Relaxed structures from a DFT study of rutile TiO2; (110) film clamped to the lattice of RhO2

They can include metastable forms, forms that only their symmetry keeps from distorting, and reference structures, such as a clean host or a free molecule. Many lattices were held, and may come from another functional. Learned potentials proposed many of the starting structures, and made any amorphous part.

A crystal, started in the rutile structure (TiO2), relaxed in r2SCAN+rVV10 while clamped as a (110) film:
{"group": "Cmm2", "cell": {"a": 6.324, "b": 6.414, "c": 3.085}, "sites": [["O", "4d", 0.1958, 0.5, 0.4869], ["O", "4e", 0, 0.1968, 0.988], ["Ti", "2a", 0, 0, 0.5363], ["Ti", "2b", 0, 0.5, 0.0209]]}

A crystal, started in the rutile structure (TiO2), relaxed in LDA while clamped as a (110) film:
{"group": "Cmm2", "cell": {"a": 6.263, "b": 6.364, "c": 3.061}, "sites": [["O", "4d", 0.1958, 0.5, 0.4872], ["O", "4e", 0, 0.1969, 0.9892], ["Ti", "2a", 0, 0, 0.5367], ["Ti", "2b", 0, 0.5, 0.0176]]}
